Relaxed structures from a DFT study of Y on B's site at the coherent twin boundary on (111) in BN (F-43m)

They can include metastable forms and reference structures, such as a clean host or a free molecule. Learned potentials proposed many of the starting structures, and made any amorphous part.

A guest at one site (B191N192Y), relaxed in r2SCAN:
384
Lattice="7.6573 -4.4209 0 0 8.8419 0 0 0 33.382" pbc="T T T"
N 3.816 -2.203 1.499
N 6.379 -2.212 1.509
N 0 0 1.519
N 2.553 0.003 1.509
N 5.105 0 1.515
N 1.279 2.209 1.509
N 3.842 2.218 1.499
N 6.384 2.209 1.509
N 0 4.406 1.499
N 2.553 4.421 1.515
N 5.105 4.424 1.509
N 1.274 6.63 1.509
B 5.084 -2.935 2.01
B 1.276 -0.737 2.036
B 3.823 -0.732 2.03
B 6.38 -0.744 2.03
B 0 1.473 2.036
B 2.574 1.486 2.01
B 5.113 1.476 2.03
B 1.278 3.676 2.03
B 3.835 3.689 2.03
B 6.382 3.684 2.036
B 0 5.87 2.01
B 2.545 5.897 2.03
N 5.06 -2.921 3.542
N 2.598 1.5 3.542
N 0 5.842 3.542
N 1.28 -0.739 3.607
N 3.821 -0.725 3.598
N 6.375 -0.75 3.598
N 0 1.477 3.607
N 5.12 1.474 3.598
N 1.283 3.671 3.598
N 3.837 3.696 3.598
N 6.378 3.682 3.607
N 2.538 5.895 3.598
B 6.306 -3.641 4.082
B 2.546 -1.47 4.126
B 5.081 -1.46 4.114
B 6.382 0.709 4.114
B 1.351 0.78 4.082
B 3.853 0.751 4.114
B 0 2.939 4.126
B 2.577 2.961 4.114
B 5.112 2.951 4.126
B 1.276 5.13 4.114
B 3.805 5.172 4.114
B 0 7.282 4.082
N 6.058 -3.498 5.557
N 1.6 0.923 5.557
N 0 6.995 5.557
N 2.532 -1.462 5.695
N 5.052 -1.425 5.701
N 6.365 0.667 5.701
N 3.898 0.758 5.701
N 0 2.923 5.695
N 2.606 2.996 5.701
N 5.126 2.959 5.695
N 1.293 5.087 5.701
N 3.76 5.179 5.701
B 3.799 -2.193 6.229
B 6.301 -2.164 6.198
B 2.634 0.047 6.198
B 5.105 0 6.226
B 6.381 2.117 6.198
B 3.859 2.228 6.229
B 1.357 2.257 6.198
B 0 4.386 6.229
B 2.553 4.421 6.226
B 5.024 4.467 6.198
B 1.277 6.538 6.198
Y 0 0 6.267
N 3.818 -2.205 7.804
N 6.374 -2.222 7.808
N 2.546 0.012 7.808
N 5.105 0 7.807
N 1.284 2.199 7.808
N 3.839 2.216 7.804
N 6.395 2.21 7.808
N 0 4.409 7.804
N 2.553 4.421 7.807
N 5.112 4.433 7.808
N 1.263 6.631 7.808
N 0 0 8.236
B 5.099 -2.944 8.341
B 3.827 -0.733 8.336
B 6.379 -0.741 8.336
B 2.559 1.477 8.341
B 5.11 1.473 8.336
B 1.279 3.68 8.336
B 3.831 3.688 8.336
B 0 5.888 8.341
B 2.548 5.894 8.336
B 1.288 -0.744 8.448
B 0 1.487 8.448
B 6.37 3.677 8.448
N 5.107 -2.948 9.926
N 3.833 -0.737 9.92
N 6.38 -0.733 9.92
N 2.551 1.473 9.926
N 5.103 1.47 9.92
N 1.278 3.688 9.92
N 3.825 3.684 9.92
N 0 5.896 9.926
N 2.555 5.891 9.92
N 1.313 -0.758 9.999
N 0 1.516 9.999
N 6.345 3.663 9.999
B 3.831 -2.212 10.445
B 5.105 0 10.443
B 3.827 2.209 10.445
B 0 4.423 10.445
B 2.553 4.421 10.443
B 6.376 -2.196 10.472
B 0 0 10.491
B 2.568 -0.003 10.472
B 1.282 2.225 10.472
B 6.371 2.198 10.472
B 5.09 4.418 10.472
B 1.286 6.619 10.472
N 3.827 -2.209 12.012
N 6.374 -2.205 12.026
N 0 0 12.035
N 2.561 0.004 12.026
N 5.105 0 12.011
N 1.284 2.216 12.026
N 3.831 2.211 12.012
N 6.38 2.201 12.026
N 0 4.418 12.012
N 2.553 4.421 12.011
N 5.096 4.425 12.026
N 1.277 6.622 12.026
B 6.376 -3.681 12.544
B 2.555 -1.475 12.539
B 5.101 -1.471 12.538
B 1.281 0.74 12.544
B 3.833 0.739 12.538
B 6.381 0.732 12.538
B 0 2.949 12.539
B 2.557 2.95 12.538
B 5.103 2.946 12.539
B 1.277 5.153 12.538
B 3.825 5.16 12.538
B 0 7.362 12.544
N 6.379 -3.683 14.1
N 2.553 -1.474 14.098
N 5.102 -1.472 14.098
N 1.278 0.738 14.1
N 3.832 0.738 14.098
N 6.382 0.734 14.098
N 0 2.947 14.098
N 2.556 2.949 14.098
N 5.105 2.947 14.098
N 1.276 5.154 14.098
N 3.826 5.159 14.098
N 0 7.366 14.1
B 5.103 -2.946 14.617
B 1.277 -0.737 14.617
B 3.829 -0.736 14.617
B 6.381 -0.738 14.617
B 0 1.474 14.617
B 2.555 1.475 14.617
B 5.106 1.473 14.617
B 1.277 3.683 14.617
B 3.829 3.685 14.617
B 6.381 3.684 14.617
B 0 5.892 14.617
B 2.552 5.894 14.617
N 5.104 -2.947 16.176
N 1.277 -0.737 16.176
N 3.829 -0.736 16.176
N 6.381 -0.738 16.176
N 0 1.474 16.176
N 2.554 1.474 16.176
N 5.106 1.474 16.176
N 1.277 3.683 16.176
N 3.829 3.684 16.176
N 6.381 3.684 16.176
N 0 5.893 16.176
N 2.552 5.894 16.176
B 3.828 -2.21 16.694
B 6.381 -2.211 16.694
B 0 0 16.694
B 2.553 0 16.694
B 5.105 0 16.694
B 1.277 2.21 16.694
B 3.829 2.211 16.694
B 6.382 2.21 16.694
B 0 4.42 16.694
B 2.553 4.421 16.694
B 5.105 4.421 16.694
B 1.276 6.631 16.694
N 3.829 -2.21 18.253
N 6.381 -2.211 18.253
N 0 0 18.253
N 2.553 0 18.253
N 5.105 0 18.253
N 1.277 2.21 18.253
N 3.829 2.21 18.253
N 6.382 2.21 18.253
N 0 4.421 18.253
N 2.553 4.421 18.253
N 5.105 4.421 18.253
N 1.276 6.631 18.253
B 6.381 -3.684 18.771
B 2.553 -1.474 18.771
B 5.105 -1.474 18.771
B 1.277 0.737 18.771
B 3.829 0.737 18.771
B 6.381 0.737 18.771
B 0 2.947 18.771
B 2.553 2.947 18.771
B 5.105 2.947 18.771
B 1.276 5.158 18.771
B 3.829 5.158 18.771
B 0 7.368 18.771
N 6.381 -3.684 20.33
N 2.553 -1.474 20.33
N 5.105 -1.474 20.33
N 1.277 0.737 20.33
N 3.829 0.737 20.33
N 6.381 0.737 20.33
N 0 2.947 20.33
N 2.553 2.947 20.33
N 5.105 2.947 20.33
N 1.277 5.158 20.33
N 3.829 5.158 20.33
N 0 7.368 20.33
B 5.105 -2.947 20.849
B 1.277 -0.737 20.849
B 3.829 -0.737 20.849
B 6.381 -0.737 20.849
B 0 1.473 20.849
B 2.553 1.474 20.849
B 5.105 1.474 20.849
B 1.277 3.684 20.849
B 3.829 3.684 20.849
B 6.381 3.684 20.849
B 0 5.894 20.849
B 2.553 5.894 20.849
N 5.105 -2.947 22.408
N 1.277 -0.737 22.408
N 3.829 -0.737 22.408
N 6.381 -0.737 22.408
N 0 1.474 22.408
N 2.553 1.474 22.408
N 5.105 1.474 22.408
N 1.277 3.684 22.408
N 3.829 3.684 22.408
N 6.381 3.684 22.408
N 0 5.894 22.408
N 2.553 5.894 22.408
B 3.829 -2.211 22.926
B 6.381 -2.211 22.926
B 0 0 22.926
B 2.553 0 22.926
B 5.105 0 22.926
B 1.277 2.21 22.926
B 3.829 2.21 22.926
B 6.381 2.21 22.926
B 0 4.421 22.926
B 2.553 4.421 22.926
B 5.105 4.421 22.926
B 1.277 6.631 22.926
N 3.829 -2.211 24.484
N 6.381 -2.211 24.484
N 0 0 24.484
N 2.553 0 24.484
N 5.105 0 24.484
N 1.277 2.21 24.484
N 3.829 2.21 24.484
N 6.381 2.21 24.484
N 0 4.421 24.484
N 2.553 4.421 24.484
N 5.105 4.421 24.484
N 1.277 6.631 24.484
B 6.381 -3.684 25.007
B 2.553 -1.474 25.008
B 5.105 -1.474 25.008
B 1.277 0.737 25.007
B 3.829 0.737 25.008
B 6.381 0.737 25.008
B 0 2.947 25.008
B 2.553 2.947 25.008
B 5.105 2.947 25.008
B 1.277 5.158 25.008
B 3.829 5.158 25.008
B 0 7.368 25.007
N 6.381 -3.684 26.579
N 2.553 -1.474 26.579
N 5.105 -1.474 26.579
N 1.277 0.737 26.579
N 3.829 0.737 26.579
N 6.381 0.737 26.579
N 0 2.947 26.579
N 2.553 2.947 26.579
N 5.105 2.947 26.579
N 1.277 5.158 26.579
N 3.829 5.158 26.579
N 0 7.368 26.579
B 3.829 -2.211 27.1
B 6.381 -2.211 27.1
B 0 0 27.1
B 2.553 0 27.1
B 5.105 0 27.1
B 1.277 2.21 27.1
B 3.829 2.21 27.1
B 6.381 2.21 27.1
B 0 4.421 27.1
B 2.553 4.421 27.1
B 5.105 4.421 27.1
B 1.277 6.631 27.1
N 3.829 -2.211 28.658
N 6.381 -2.211 28.658
N 0 0 28.657
N 2.553 0 28.658
N 5.105 0 28.658
N 1.277 2.21 28.658
N 3.829 2.21 28.658
N 6.382 2.21 28.658
N 0 4.421 28.658
N 2.553 4.421 28.658
N 5.105 4.421 28.658
N 1.276 6.631 28.658
B 5.105 -2.947 29.177
B 1.276 -0.737 29.176
B 3.829 -0.737 29.177
B 6.381 -0.737 29.177
B 0 1.473 29.176
B 2.553 1.474 29.177
B 5.105 1.473 29.177
B 1.277 3.684 29.177
B 3.829 3.684 29.177
B 6.382 3.684 29.176
B 0 5.894 29.177
B 2.553 5.894 29.177
N 5.105 -2.947 30.736
N 1.276 -0.737 30.735
N 3.829 -0.737 30.735
N 6.381 -0.737 30.735
N 0 1.473 30.735
N 2.553 1.474 30.736
N 5.105 1.474 30.735
N 1.277 3.684 30.735
N 3.829 3.684 30.735
N 6.382 3.684 30.735
N 0 5.895 30.736
N 2.553 5.894 30.735
B 6.382 -3.684 31.254
B 2.552 -1.473 31.253
B 5.105 -1.473 31.255
B 1.276 0.736 31.254
B 3.829 0.737 31.255
B 6.381 0.736 31.255
B 0 2.946 31.253
B 2.553 2.948 31.255
B 5.106 2.948 31.253
B 1.277 5.157 31.255
B 3.829 5.158 31.255
B 0 7.369 31.254
N 6.382 -3.685 32.815
N 2.55 -1.472 32.809
N 5.104 -1.473 32.814
N 1.276 0.736 32.815
N 3.83 0.737 32.814
N 6.381 0.736 32.814
N 0 2.944 32.809
N 2.554 2.948 32.814
N 5.108 2.949 32.809
N 1.277 5.157 32.814
N 3.828 5.158 32.814
N 0 7.369 32.815
B 3.823 -2.207 33.328
B 6.382 -2.211 33.332
B 0 0 33.336
B 2.552 0 33.332
B 5.105 0 33.334
B 1.276 2.21 33.332
B 3.835 2.214 33.328
B 6.382 2.211 33.332
B 0 4.414 33.328
B 2.553 4.421 33.334
B 5.106 4.421 33.332
B 1.276 6.632 33.332

A guest at one site (B191N192Y), relaxed in r2SCAN:
384
Lattice="7.6573 -4.4209 0 0 8.8419 0 0 0 33.382" pbc="T T T"
N 3.828 -2.21 1.528
N 6.381 -2.211 1.528
N 0 0 1.529
N 2.552 0 1.529
N 5.104 0 1.528
N 1.276 2.21 1.529
N 3.828 2.21 1.528
N 6.38 2.21 1.528
N 0 4.421 1.528
N 2.552 4.421 1.528
N 5.104 4.421 1.528
N 1.276 6.632 1.528
B 5.105 -2.948 2.047
B 1.276 -0.737 2.048
B 3.828 -0.737 2.047
B 6.381 -0.737 2.047
B 0 1.473 2.048
B 2.552 1.473 2.048
B 5.104 1.473 2.047
B 1.276 3.684 2.047
B 3.828 3.684 2.047
B 6.381 3.684 2.047
B 0 5.895 2.047
B 2.552 5.895 2.047
N 5.105 -2.948 3.605
N 1.276 -0.737 3.607
N 3.828 -0.737 3.607
N 6.381 -0.737 3.605
N 0 1.473 3.607
N 2.552 1.473 3.607
N 5.104 1.473 3.605
N 1.276 3.684 3.607
N 3.828 3.683 3.605
N 6.38 3.684 3.607
N 0 5.895 3.605
N 2.552 5.895 3.605
B 6.381 -3.684 4.125
B 2.552 -1.473 4.125
B 5.105 -1.474 4.124
B 1.276 0.737 4.127
B 3.828 0.737 4.125
B 6.381 0.737 4.121
B 0 2.947 4.125
B 2.552 2.947 4.125
B 5.103 2.947 4.124
B 1.276 5.159 4.124
B 3.828 5.158 4.121
B 0 7.368 4.125
N 6.381 -3.685 5.685
N 2.552 -1.474 5.685
N 5.106 -1.475 5.682
N 1.276 0.737 5.687
N 3.828 0.736 5.685
N 6.381 0.737 5.676
N 0 2.947 5.685
N 2.552 2.947 5.685
N 5.103 2.946 5.682
N 7.656 2.947 5.685
N 1.276 5.16 5.682
N 3.828 5.158 5.676
B 6.382 -2.211 6.204
B -0.001 0 6.206
B 2.552 0 6.206
B 5.108 0 6.198
B 7.655 0.003 6.198
B 1.276 2.21 6.206
B 3.827 2.21 6.204
B 6.379 2.207 6.198
B 2.554 4.424 6.198
B 5.101 4.421 6.198
B 1.276 6.633 6.204
B 3.83 6.628 6.198
N 6.383 -2.212 7.766
N 2.555 -0.002 7.768
N 5.113 -0.002 7.753
N 7.654 0.008 7.753
N 1.276 2.214 7.768
N 3.826 2.209 7.766
N 6.375 2.204 7.753
N 2.555 4.429 7.753
N 5.096 4.419 7.753
N 7.654 4.419 7.768
N 1.276 6.634 7.766
N 3.833 6.625 7.753
B 1.276 -0.737 8.293
B 3.85 -0.749 8.268
B 6.388 -0.737 8.285
B 0 1.473 8.293
B 2.552 1.473 8.293
B 5.101 1.467 8.285
B 7.653 1.479 8.285
B 1.276 3.709 8.268
B 3.821 3.684 8.285
B 6.359 3.672 8.268
B 2.556 5.9 8.285
B 5.108 5.888 8.285
N 3.875 -0.764 9.811
N 1.276 3.739 9.811
N 6.333 3.657 9.811
N 7.654 -2.946 9.877
N 6.396 -0.736 9.865
N 2.555 1.475 9.877
N 5.097 1.46 9.865
N 7.648 1.487 9.865
N 3.813 3.685 9.865
N 2.56 5.908 9.865
N 5.111 5.881 9.865
N 1.276 8.102 9.877
B 3.853 -2.225 10.386
B 6.388 -2.215 10.395
B 2.626 -0.043 10.354
B 5.129 -0.014 10.386
B 3.821 2.206 10.395
B 6.356 2.196 10.386
B 1.276 2.296 10.354
B 0 4.449 10.386
B 2.552 4.449 10.386
B 5.08 4.407 10.386
B 7.582 4.378 10.354
B 1.276 6.64 10.395
N 2.873 -0.186 11.829
N 1.276 2.581 11.829
N 7.336 4.235 11.829
N 6.401 -2.222 11.963
N 5.173 -0.021 11.971
N 7.641 0.07 11.971
N 3.808 2.199 11.963
N 6.328 2.161 11.971
N 5.036 4.4 11.971
N 2.568 4.491 11.971
N 3.881 6.582 11.971
N 1.276 6.655 11.963
B 2.632 -1.52 12.467
B 5.135 -1.491 12.498
B 7.657 -1.381 12.467
Y 1.276 0.737 12.548
B 3.909 0.69 12.467
B 6.381 0.737 12.497
B 5.074 2.93 12.498
B 7.577 2.901 12.467
B 2.552 3.04 12.467
B 6.3 5.111 12.467
B 1.276 5.193 12.498
B 3.828 5.158 12.497
N 2.558 -1.463 14.077
N 5.114 -1.48 14.074
N 3.822 0.725 14.077
N 6.381 0.737 14.08
N 0.012 2.947 14.077
N 2.539 2.947 14.077
N 5.094 2.941 14.074
N 7.65 2.958 14.077
N 6.387 5.146 14.077
N 1.276 5.169 14.074
N 3.828 5.158 14.08
N 1.276 0.737 14.52
B 3.833 -0.74 14.603
B 6.383 -0.738 14.603
B 5.102 1.472 14.603
B 7.656 1.476 14.603
B 1.276 3.69 14.603
B 3.825 3.683 14.603
B 6.376 3.681 14.603
B 2.552 5.897 14.603
B 5.106 5.893 14.603
B 7.645 -2.941 14.717
B 2.563 1.48 14.717
B 1.276 8.092 14.717
N 5.101 -2.945 16.176
N 3.829 -0.738 16.177
N 6.377 -0.735 16.176
N 5.107 1.476 16.176
N 1.276 3.685 16.177
N 3.831 3.685 16.176
N 6.38 3.683 16.177
N 0 5.891 16.176
N 2.552 5.891 16.176
N 7.618 -2.925 16.252
N 2.591 1.496 16.252
N 1.276 8.06 16.252
B 6.362 -2.2 16.731
B 2.562 -0.006 16.733
B 5.105 0.003 16.697
B 7.654 -0.001 16.697
B 1.276 2.222 16.733
B 3.847 2.221 16.731
B 6.383 2.209 16.697
B 2.555 4.42 16.697
B 5.104 4.424 16.697
B 7.647 4.415 16.733
B 1.276 6.61 16.731
B 3.826 6.63 16.697
N 6.367 -2.203 18.283
N 2.556 -0.003 18.282
N 5.103 0.002 18.264
N 7.655 -0.002 18.264
N 1.276 2.215 18.282
N 3.841 2.218 18.283
N 6.383 2.21 18.264
N 2.553 4.419 18.264
N 5.105 4.423 18.264
N 7.652 4.418 18.282
N 1.276 6.616 18.283
N 3.826 6.631 18.264
B 5.098 -1.47 18.792
B 7.652 -1.471 18.794
B 1.276 0.737 18.796
B 3.833 0.739 18.794
B 6.381 0.737 18.783
B 7.656 2.941 18.794
B 2.557 2.95 18.794
B 5.11 2.951 18.792
B 1.276 5.151 18.792
B 3.828 5.158 18.783
B 6.375 5.16 18.794
B 2.552 7.362 18.794
N 6.381 0.737 20.346
N 3.828 5.158 20.346
N 6.379 -3.683 20.352
N 5.1 -1.471 20.351
N 7.655 -1.473 20.352
N 1.276 0.737 20.352
N 3.83 0.738 20.352
N 2.554 2.948 20.352
N 5.108 2.95 20.351
N 7.657 2.945 20.352
N 1.276 5.153 20.351
N 2.552 7.366 20.352
B 5.102 -2.946 20.869
B 7.656 -2.947 20.87
B 3.827 -0.737 20.871
B 6.379 -0.736 20.869
B 2.553 1.474 20.87
B 5.106 1.475 20.869
B 1.276 3.683 20.871
B 3.83 3.685 20.869
B 6.381 3.684 20.871
B -0.001 5.892 20.869
B 2.552 5.892 20.869
B 1.276 8.104 20.87
N 5.103 -2.947 22.428
N 7.656 -2.947 22.428
N 1.276 -0.737 22.428
N 3.827 -0.737 22.429
N 6.38 -0.736 22.428
N 2.552 1.474 22.428
N 5.105 1.474 22.428
N 1.276 3.683 22.429
N 3.829 3.685 22.428
N 6.381 3.684 22.429
N -0.001 5.894 22.428
N 2.552 5.894 22.428
B 3.828 -2.211 22.947
B 6.38 -2.21 22.946
B 0 0 22.947
B 2.552 0 22.947
B 5.104 0 22.947
B 7.657 0 22.947
B 1.276 2.21 22.947
B 3.829 2.211 22.946
B 6.381 2.21 22.947
B 2.552 4.42 22.947
B 5.104 4.421 22.947
B 1.276 6.631 22.946
N 3.828 -2.211 24.505
N 6.38 -2.21 24.505
N 0 0 24.505
N 2.552 0 24.505
N 5.104 0 24.505
N 1.276 2.21 24.505
N 3.828 2.21 24.505
N 6.381 2.21 24.505
N -0.001 4.421 24.505
N 2.552 4.421 24.505
N 5.104 4.421 24.505
N 1.276 6.631 24.505
B 6.381 -3.684 25.028
B 2.552 -1.474 25.028
B 5.104 -1.474 25.028
B 1.276 0.737 25.028
B 3.828 0.737 25.028
B 6.381 0.737 25.028
B -0.001 2.947 25.028
B 2.552 2.947 25.028
B 5.104 2.947 25.028
B 1.276 5.158 25.028
B 3.828 5.158 25.028
B 0 7.368 25.028
N 6.381 -3.684 26.599
N 2.552 -1.474 26.599
N 5.104 -1.474 26.599
N 1.276 0.737 26.599
N 3.828 0.737 26.599
N 6.381 0.737 26.599
N -0.001 2.947 26.599
N 2.552 2.947 26.599
N 5.104 2.947 26.599
N 1.276 5.158 26.599
N 3.828 5.158 26.599
N 0 7.368 26.599
B 3.828 -2.211 27.121
B 6.381 -2.211 27.121
B -0.001 0 27.121
B 2.552 0 27.121
B 5.104 0 27.121
B 1.276 2.21 27.121
B 3.828 2.21 27.121
B 6.381 2.21 27.121
B -0.001 4.421 27.121
B 2.552 4.421 27.121
B 5.104 4.421 27.121
B 1.276 6.631 27.121
N 3.828 -2.211 28.678
N 6.381 -2.211 28.678
N -0.001 0 28.678
N 2.552 0 28.678
N 5.104 0 28.678
N 1.276 2.21 28.678
N 3.828 2.21 28.678
N 6.381 2.21 28.678
N -0.001 4.421 28.678
N 2.552 4.421 28.678
N 5.104 4.421 28.678
N 1.276 6.631 28.678
B 5.104 -2.947 29.197
B 1.276 -0.737 29.197
B 3.828 -0.737 29.197
B 6.381 -0.737 29.197
B -0.001 1.474 29.197
B 2.552 1.474 29.197
B 5.104 1.474 29.197
B 1.276 3.684 29.197
B 3.828 3.684 29.197
B 6.381 3.684 29.197
B -0.001 5.894 29.197
B 2.552 5.894 29.197
N 5.104 -2.947 30.756
N 1.276 -0.737 30.756
N 3.828 -0.737 30.756
N 6.381 -0.737 30.756
N 0 1.474 30.756
N 2.552 1.474 30.756
N 5.104 1.474 30.756
N 1.276 3.684 30.756
N 3.828 3.684 30.756
N 6.381 3.684 30.756
N -0.001 5.895 30.756
N 2.552 5.895 30.756
B 6.381 -3.684 31.274
B 2.552 -1.474 31.274
B 5.104 -1.474 31.274
B 1.276 0.737 31.274
B 3.828 0.737 31.274
B 6.381 0.737 31.274
B 0 2.947 31.274
B 2.552 2.947 31.274
B 5.104 2.947 31.274
B 1.276 5.158 31.274
B 3.828 5.158 31.274
B -0.001 7.368 31.274
N 6.381 -3.684 32.833
N 2.552 -1.474 32.833
N 5.104 -1.474 32.833
N 1.276 0.737 32.833
N 3.828 0.737 32.833
N 6.381 0.737 32.833
N 0 2.947 32.833
N 2.552 2.947 32.833
N 5.104 2.947 32.833
N 1.276 5.158 32.833
N 3.828 5.158 32.833
N -0.001 7.368 32.833
B 3.828 -2.211 33.352
B 6.381 -2.211 33.352
B 0 0 33.352
B 2.552 0 33.352
B 5.104 0 33.352
B 1.276 2.21 33.352
B 3.828 2.21 33.352
B 6.38 2.21 33.352
B 0 4.421 33.352
B 2.552 4.421 33.352
B 5.104 4.421 33.352
B 1.276 6.632 33.352
